Relaxed structures: amorphous P15Se55S30

A learned potential made each cell by melting and quenching, and DFT then relaxed it at 0 K.

A cell of the glass, with its volume free (P14S29Se53), relaxed in r2SCAN+rVV10:
96
Lattice="14.1389 0 0 0 14.1389 0 0 0 14.1389" pbc="T T T"
Se 0.593 13.223 0.331
Se 13.423 4.119 0.505
S 1.696 6.843 0.505
P 4.499 11.902 0.693
Se 7.277 3.05 0.756
S 3.254 10.462 0.851
Se 3.781 14.073 0.853
Se 1.165 2.853 1.01
Se 8.468 4.832 1.764
Se 10.902 2.178 1.917
S 10.237 10.033 1.854
S 6.04 12.05 2.193
Se 11.949 8.76 2.33
S 4.998 6.28 2.422
Se 7.317 1.91 3.001
S 11.068 6.845 2.981
P 9.198 3.163 3.105
Se 1.834 4.036 3.112
Se 10.404 13.341 3.141
Se 3.7 2.701 3.206
Se 7.095 9.093 3.462
S 5.546 10.726 3.636
Se 9.502 11.217 3.588
P 5.775 7.261 3.891
S 13.927 12.892 4.013
S 1.248 10.12 4.222
Se 2.908 0.8 4.406
P 2.678 7.11 4.358
Se 12.066 13.856 4.719
S 10.009 3.545 4.798
Se 7.315 5.955 4.998
Se 11.379 6.75 5.171
S 4.444 8.073 5.248
Se 13.585 5.888 5.317
P 13.954 11.188 5.275
Se 6.861 13.193 5.318
S 2.499 5.394 5.427
Se 8.146 1.031 5.656
Se 1.296 8.422 5.703
Se 13.419 3.551 5.753
S 12.282 10.388 5.75
S 3.996 1.095 6.277
Se 8.888 8.799 6.721
S 2.886 11.875 6.818
Se 6.733 2.374 7.051
Se 7.334 7.004 7.067
P 0.818 11.77 7.267
Se 7.159 11.958 7.268
Se 3.129 2.793 7.417
Se 0.225 14.007 7.417
Se 13.987 3.523 7.989
Se 11.195 1.367 8.089
Se 12.05 7.751 8.174
S 10.134 8.921 8.489
Se 4.198 9.449 8.568
S 0.322 10.601 8.685
S 11.464 12.251 8.74
P 3.776 11.685 8.795
Se 5.666 12.899 8.816
P 12.567 13.834 8.831
Se 7.994 2.945 8.91
Se 11.907 3.321 9.127
Se 2.537 5.994 9.146
Se 2.371 1.893 9.456
S 4.654 5.451 9.633
S 12.112 6.545 10.008
Se 5.999 9.175 10.021
Se 9.374 13.874 10.168
S 2.888 12.356 10.361
Se 7.577 1.352 10.593
S 13.474 0.178 10.67
Se 4.373 1.902 10.651
S 0.749 8.456 11.072
P 2.112 6.775 11.273
Se 11.767 9.79 11.268
S 8.506 12.261 11.341
Se 4.591 4.149 11.395
P 12.864 7.99 11.369
S 0.856 5.153 11.805
Se 8.449 4.069 11.9
P 12.178 13.208 11.98
Se 8.783 6.416 12.092
P 4.914 9.109 12.06
S 10.361 2.996 12.447
Se 5.205 7.06 13.023
Se 13.658 11.732 12.976
S 5.633 12.132 13.082
Se 6.584 10.132 13.24
S 2.352 14.032 13.339
Se 12.499 7.058 13.362
Se 9.328 12.424 13.429
P 0.325 5.882 13.713
Se 12.267 0.52 13.811
Se 7.408 7.104 13.862
S 8.547 0.276 14.018
P 10.214 1.568 13.965

A cell of the glass, with its volume free (P16S31Se57), relaxed in r2SCAN+rVV10:
104
Lattice="14.5196 0 0 0 14.5196 0 0 0 14.5196" pbc="T T T"
Se 4.922 4.686 0.35
P 6.186 2.769 0.592
Se 0.418 5.408 0.598
S 12.662 11.09 0.561
Se 8.482 0.278 0.745
P 10.836 12.18 0.694
Se 3.026 7.742 0.755
S 10.738 8.298 0.845
Se 4.81 14.062 0.903
P 8.933 9.4 1.01
S 8.107 6.045 1.324
S 14.315 1.002 1.362
Se 1.105 13.768 1.578
P 10.531 0.866 1.743
S 2.003 6.14 1.913
S 7.608 7.955 1.851
Se 13.9 8.365 1.914
P 12.043 9.579 1.917
Se 2.588 9.749 1.913
Se 3.132 0.128 2.41
Se 4.753 10.376 2.478
Se 11.178 13.388 2.641
Se 9.159 3.471 3.049
Se 1.541 3.159 3.435
S 9.841 1.435 3.639
Se 6.906 3.279 3.618
S 11.326 10.264 3.576
S 5.153 6.563 3.784
S 12.579 3.682 4.018
Se 14.366 8.445 4.483
Se 5.39 13.395 4.507
Se 0.124 6.179 4.654
Se 5.018 9.758 4.743
Se 14.211 2.409 4.759
S 2.322 11.713 4.799
Se 3.249 3.786 4.891
Se 13.853 13.032 4.864
Se 6.959 6.45 5.044
Se 3.443 6.158 5.115
Se 12.484 5.441 5.348
S 7.389 13.47 5.43
S 6.92 4.315 5.586
P 4.291 11.681 5.659
S 2.084 0.478 5.86
P 1.336 13.22 5.918
S 10.896 14.02 6.355
P 7.411 0.736 6.633
Se 5.107 1.131 6.611
Se 9.977 3.606 6.766
Se 1.172 8.905 6.815
P 12.537 13.095 6.763
Se 10.003 10.663 7.258
Se 12.283 10.866 7.434
Se 12.129 3.114 7.634
Se 4.362 11.484 7.727
S 1.376 3.857 7.906
Se 5.149 3.054 7.982
Se 0.514 7.112 8.025
S 7.296 8.292 8.002
Se 0.987 12.314 7.957
Se 9.293 7.375 8.249
Se 13.817 14.021 8.415
S 7.93 0.081 8.566
S 8.793 3.783 8.624
Se 2.467 5.884 8.639
S 3.667 8.169 8.803
Se 7.394 12.434 8.803
Se 11.599 1.231 8.942
S 9.278 11.452 9.249
P 1.352 2.407 9.411
Se 4.192 14.418 9.37
P 9.058 5.581 9.661
Se 11.383 5.625 9.907
P 4.663 2.077 9.987
Se 6.721 9.059 9.992
S 5.585 5.641 10.119
P 5.018 7.513 10.14
Se 13.55 8.905 10.19
Se 14.161 3.428 10.598
S 2.918 2.952 10.786
Se 12.52 1.866 11.103
S 6.099 2.406 11.25
Se 11.48 9.195 11.218
Se 1.09 11.63 11.244
Se 14.39 6.947 11.448
S 3.822 13.7 11.456
P 11.124 6.987 11.707
S 1.827 13.663 11.833
S 9.502 1.365 11.887
Se 7.85 13.079 12.208
Se 4.327 7.725 12.281
S 9.447 6.774 12.645
Se 3.939 10.018 12.674
S 12.826 6.725 12.939
S 1.751 10.358 12.903
P 9.332 14.47 13.2
Se 8.276 9.538 13.33
Se 11.41 13.613 13.517
Se 7.002 11.516 13.711
Se 5.101 1.239 13.778
Se 0.01 1.954 13.894
S 7.755 3.626 13.923
Se 1.627 3.614 14.063
P 6.897 5.576 14.101

A cell of the glass, with its volume free (P14S29Se53), relaxed in r2SCAN+rVV10:
96
Lattice="14.2438 0 0 0 14.2438 0 0 0 14.2438" pbc="T T T"
Se 14 2.301 0.343
Se 10.074 12.972 0.271
S 6.832 0.242 0.424
Se 5.243 6.22 0.411
P 13.4 0.244 0.766
S 0.472 7.612 0.852
Se 7.919 10.844 1.168
S 7.342 3.804 1.565
S 10.118 6.471 1.809
S 3.158 11.984 1.933
Se 3.223 3.115 2.027
P 6.801 5.928 2.043
Se 9.981 10.039 2.002
Se 13.594 10.48 2.414
P 13.526 8.166 2.503
S 13.502 13.785 2.566
S 11.161 2.331 2.821
S 4.445 8.88 2.786
Se 3.373 5.233 2.944
Se 2.609 10.111 2.956
P 12.578 5.212 3.439
S 3.177 13.511 3.355
P 10.001 6.922 3.672
Se 9.439 1.476 3.825
Se 5.555 5.41 3.862
Se 0.549 5.359 3.986
Se 9.579 9.161 4.112
Se 6.044 9.476 4.148
Se 10.127 13.462 4.113
Se 0.81 7.713 4.164
Se 6.741 13.168 4.285
Se 12.562 3.157 4.37
Se 12.676 10.767 4.569
S 8.589 5.768 4.683
S 11.707 6.583 4.869
Se 4.417 12.958 5.023
S 2.081 2.217 5.198
Se 0.306 11.121 5.909
Se 0.669 13.448 5.956
S 5.823 8.481 6.122
S 7.425 12.178 6.127
P 10.516 13.164 6.34
P 2.381 3.197 6.832
S 3.99 4.564 6.814
P 2.543 6.161 6.77
Se 9.083 6.643 6.755
Se 11.65 0.78 7.004
S 8.949 3.078 7.16
Se 8.478 13.734 7.27
P 3.032 9.139 7.416
S 5.035 9.819 7.463
Se 0.92 4.725 7.643
S 7.3 6.032 7.848
Se 13.642 14.066 7.815
S 2.66 1.721 8.339
P 8.079 4.137 8.505
S 3.177 7.266 8.453
S 11.252 8.312 8.614
Se 2.079 10.719 8.731
S 6.47 2.962 9.15
S 8.841 10.419 9.057
Se 12.256 11.31 9.567
P 10.669 9.721 9.82
S 2.28 2.576 10.12
Se 14.219 2.517 10.202
Se 9.281 5.017 10.203
Se 13.018 6.022 10.31
Se 3.48 11.632 10.42
P 0.354 7.676 10.586
Se 8.095 11.662 10.731
Se 5.535 3.892 10.915
S 6.774 8.375 10.958
Se 11.909 13.081 11.128
Se 9.889 2.978 11.278
Se 13.673 4.186 11.685
Se 3.575 7.729 11.661
S 1.679 6.577 11.823
Se 14.116 13.552 11.772
P 7.933 9.628 11.875
Se 10.194 9.155 12.02
Se 13.436 8.986 12.141
Se 4.112 0.46 12.221
S 2.447 11.031 12.245
Se 6.296 2.507 12.664
Se 7.123 6.108 13.209
Se 8.379 13.772 13.168
Se 3.574 9.409 13.262
Se 2.162 1.559 13.411
Se 9.925 3.842 13.422
Se 12.993 7.333 13.726
P 7.678 3.995 13.797
S 7.14 9.508 13.823
Se 2.978 3.658 13.926
S 0.113 12.953 13.866
Se 11.44 0.652 13.995
Se 5.037 13.436 13.978

A cell of the glass, with its volume free (P16S31Se57), relaxed in r2SCAN+rVV10:
104
Lattice="14.4988 0 0 0 14.4988 0 0 0 14.4988" pbc="T T T"
S 8.717 13.688 0.028
Se 2.664 4.966 0.076
Se 1.089 12.221 0.584
S 8.367 9.841 0.79
Se 12.065 12.578 0.833
Se 0.912 1.46 0.894
Se 10.453 6.492 0.939
Se 8.939 4.715 1.04
Se 6.448 1.653 1.099
Se 5.536 6.207 1.141
S 12.476 3.198 1.241
Se 5.384 12.544 1.472
P 13.197 1.166 1.581
P 14.328 4.135 1.701
P 8.085 0.194 1.768
S 7.425 9.106 2.453
S 4.126 11.252 2.686
Se 9.818 0.82 2.797
Se 13.465 5.909 2.921
S 2.882 14.474 2.985
Se 2.331 7.051 3.105
Se 5.881 5.134 3.176
Se 6.861 13.495 3.196
S 12.134 9.106 3.373
Se 4.423 3.319 3.507
Se 8.838 7.83 3.513
P 0.088 13.648 3.581
P 3.062 12.742 3.822
Se 9.505 11.435 3.879
P 10.425 9.529 4.178
P 0.636 6.22 4.42
S 1.234 11.912 4.352
S 12.724 13.041 4.495
S 3.759 7.588 4.729
S 1.042 4.139 4.757
S 0.405 0.649 5.061
Se 11.887 1.987 5.117
Se 8.428 2.839 5.175
Se 3.135 4.017 5.369
S 3.287 9.406 5.553
Se 4.415 12.738 5.701
P 13.005 0.113 5.914
Se 4.925 0.481 5.93
Se 7.468 10.776 5.885
P 9.912 1.223 6.039
S 10.574 9.177 6.333
Se 14.372 9.032 6.393
S 9.324 5.494 6.836
S 6.105 4.708 6.857
P 9.42 10.745 7.082
P 8.046 3.821 7.184
P 2.01 9.114 7.233
Se 10.469 12.576 7.332
S 3.305 1.17 7.352
S 13.731 10.874 7.376
Se 2.383 6.857 7.648
P 6.576 9.932 7.931
S 10.505 1.892 7.99
S 5.706 8.216 8.027
Se 8.005 13.96 7.992
Se 1.981 12.561 8.416
S 6.51 1.231 8.541
Se 5.095 4.134 8.71
S 5.418 11.562 8.71
Se 9.086 6.433 8.815
Se 8.584 10.047 9.055
Se 3.476 14.394 9.077
P 9.339 0.729 9.357
Se 13.317 9.962 9.425
Se 14.259 0.191 9.63
Se 1.159 6.938 9.63
S 7.723 1.848 10.112
S 13.277 2.071 10.289
Se 10.168 4.937 10.26
Se 6.07 5.669 10.305
Se 12.362 5.757 10.326
P 4.428 10.58 10.275
Se 12.146 11.699 10.402
Se 2.269 11.583 10.474
S 10.409 0.046 10.795
Se 2.998 7.71 11.004
Se 1.675 3.671 11.237
Se 13.79 13.121 11.323
Se 4.315 5.745 11.763
Se 10.449 8.627 11.769
S 14.265 2.708 11.927
S 5.403 11.638 11.86
Se 3.402 2.365 12.038
P 12.115 7.189 12.072
S 13.711 8.314 12.167
Se 8.568 7.309 12.463
Se 2 8.369 13.129
Se 7.061 13.986 13.099
Se 7.005 1.829 13.311
Se 7.395 9.087 13.45
Se 3.83 11.457 13.381
Se 11.749 5.591 13.632
Se 1.355 14.232 13.867
Se 3.93 9.175 14.115
Se 7.064 5.096 14.179
Se 12.154 0.224 14.321
S 3.521 3.003 14.273
S 0.419 4.982 14.346
S 13.656 11.485 14.283

A cell of the glass, with its volume free (P14S29Se53), relaxed in r2SCAN+rVV10:
96
Lattice="14.1532 0 0 0 14.1532 0 0 0 14.1532" pbc="T T T"
Se 1.107 7.314 0.03
S 13.15 6.688 0.407
Se 11.537 13.124 0.632
P 1.744 1.893 0.912
P 6.42 1.103 1.137
S 7.525 6.121 1.234
P 4.341 3.69 1.322
P 5.523 6.727 1.401
Se 8.542 0.731 1.887
Se 5.311 13.383 1.879
Se 0.105 0.866 2.152
Se 11.997 11.417 2.158
S 5.918 2.729 2.393
S 2.633 3.044 2.442
Se 12.605 7.42 2.402
S 4.44 5.401 2.615
S 5.573 8.345 2.747
Se 9.979 4.619 2.841
P 3.433 8.681 2.788
S 3.804 10.765 2.959
S 7.682 11.046 3.077
P 8.497 6.337 3.155
P 1.902 11.692 3.323
Se 0.533 9.87 3.407
S 9.114 8.113 3.515
P 6.761 12.676 3.524
P 14.145 6.171 3.566
S 7.84 0.292 3.929
S 13.086 4.422 4.112
S 11.375 1.27 4.198
S 0.821 1.383 4.203
Se 10.874 11.983 4.155
S 2.546 0.354 4.524
S 7.457 5.312 4.611
P 11.197 5.282 4.68
S 3.147 7.959 4.827
Se 12.242 13.61 5.134
P 1.269 8.766 5.256
S 13.988 7.238 5.436
S 5.813 12.65 5.381
Se 9.786 2.112 5.475
Se 1.997 12.525 5.459
Se 6.208 6.809 5.723
Se 3.452 4.105 5.75
Se 6.118 10.393 5.854
S 10.646 3.988 6.278
Se 10.126 9.622 6.499
S 5.416 3.62 6.594
Se 2.06 2.657 6.901
Se 1.3 9.887 7.024
Se 9.236 11.613 7.33
Se 9.008 7.846 7.535
Se 13.096 2.102 7.641
Se 6.193 5.402 7.663
Se 4.87 10.104 7.738
Se 0.417 3.82 8.207
Se 5.005 0.12 8.353
Se 7.726 1.915 8.601
Se 12.033 5.952 8.606
Se 13.977 0.239 8.8
Se 13.791 7.451 8.775
Se 12.56 11.069 8.897
P 10.645 11.871 9.121
S 7.096 14.016 9.078
Se 10.238 7.265 9.438
S 6.45 10.428 9.39
Se 10.509 14.104 9.522
Se 4.373 1.606 10.023
Se 6.302 3.108 10.042
Se 3.45 5.456 10.088
P 12.556 0.078 10.584
S 9.476 10.94 10.62
Se 2.667 12.77 10.692
Se 2.558 7.519 10.78
Se 12.448 2.339 10.957
Se 9.262 4.563 10.952
Se 0.273 7.105 11.05
Se 5.295 10.199 11.213
Se 1.459 3.091 11.714
Se 0.416 10.257 11.735
Se 4.663 12.38 11.848
S 3.445 4.156 11.857
Se 7.556 5.919 11.948
S 8.162 8.011 11.966
P 10.964 11.265 12.122
S 0.989 12.364 12.071
Se 9.171 2.689 12.398
S 11.255 9.319 12.926
Se 11.418 2.53 13.063
S 6.266 1.335 13.395
Se 9.652 12.408 13.592
Se 4.729 7.045 13.657
Se 0.62 3.496 13.818
Se 9.343 8.602 13.774
S 2.903 0.765 14.032
Se 1.156 9.614 13.983

A cell of the glass, with its volume free (P16S31Se57), relaxed in r2SCAN+rVV10:
104
Lattice="14.4093 0 0 0 14.4093 0 0 0 14.4093" pbc="T T T"
Se 2.814 11.985 0.19
S 11.515 1.874 0.284
S 13.993 10.79 0.315
S 9.632 13.215 0.304
Se 9.736 8.669 0.55
S 6.113 5.53 0.808
Se 4.982 11.166 0.845
S 3.252 1.357 0.932
S 13.208 7.283 1.238
S 6.455 14.375 1.476
P 12.509 11.622 1.595
S 0.823 9.919 1.688
S 3.37 7.545 1.908
P 8.5 14.031 1.915
Se 10.05 5.068 2.096
P 4.747 5.92 2.097
Se 13.831 4.455 2.185
Se 3.029 4.451 2.308
Se 14.114 2.09 2.353
S 4.075 2.476 2.395
Se 9.312 7.344 2.385
P 5.368 12.766 2.43
P 13.808 8.584 2.563
S 9.264 1.16 2.738
S 8.511 12.043 2.719
S 12.092 10.002 2.82
Se 13.623 13.117 2.96
Se 11.908 4.773 3.511
Se 3.708 13.302 3.566
S 6.788 12.09 3.823
S 5.424 6.587 3.989
Se 0.997 1.693 4.252
S 0.211 8.1 4.28
Se 6.927 5.084 4.497
Se 0.255 11.701 4.503
Se 6.238 1.592 5.216
Se 9.483 3.061 5.337
Se 10.655 7.632 5.417
Se 9.261 9.495 5.619
S 3.693 4.015 5.659
S 13.835 1.978 5.832
P 5.577 3.659 5.796
Se 0.185 5.424 5.869
S 9.113 14.294 5.887
Se 13.055 11.438 6.165
Se 2.837 7.732 6.303
P 8.145 1.642 6.54
Se 7.367 8.277 6.508
Se 4.652 10.803 6.484
Se 0.358 3.356 7.215
Se 10.861 3.555 7.163
Se 8.23 12.808 7.241
Se 2.703 9.913 7.344
P 1.204 6.669 7.429
S 11.179 7.069 7.498
S 6.305 3.896 7.736
Se 14.006 13.024 7.675
Se 5.365 5.963 7.878
Se 6.354 9.856 7.866
Se 9.829 5.446 8.105
Se 14.267 8.382 8.174
Se 3.727 1.135 8.524
S 1.842 5.515 8.903
Se 10.721 10.401 9.06
Se 11.114 14.118 9.098
Se 8.844 13.699 9.369
Se 1.857 0.171 9.555
S 13.833 12.011 9.62
Se 6.675 6.633 9.705
Se 5.687 12.759 9.814
Se 5.566 0.732 9.91
P 11.724 12.043 9.851
S 8.088 3.234 10.146
Se 13.75 5.406 10.151
Se 0.361 1.781 10.405
P 14.221 7.707 10.39
Se 11.515 3.006 10.895
Se 2.64 11.042 10.877
S 1.847 7.783 10.982
Se 4.61 3.902 11.081
Se 5.143 6.245 11.397
S 10.121 6.296 11.367
P 11.864 5.182 11.452
S 13.022 8.699 11.491
P 9.304 2.911 11.585
S 8.317 9.291 11.809
S 11.526 11.885 11.953
Se 5.878 12.1 12.083
Se 8.992 0.785 12.299
P 1.801 9.478 12.321
Se 8.096 11.426 12.335
Se 2.726 12.883 12.47
Se 0.594 1.904 12.735
Se 12.424 13.705 12.839
Se 3.873 8.796 13.058
P 3.835 3.83 13.192
Se 1.508 3.983 13.163
Se 4.362 1.65 13.421
S 8.964 3.894 13.405
S 12.132 5.247 13.484
P 10.01 5.77 13.495
Se 7.776 8.115 13.579
P 10.693 0.414 13.781
Se 2.723 7.121 14.276
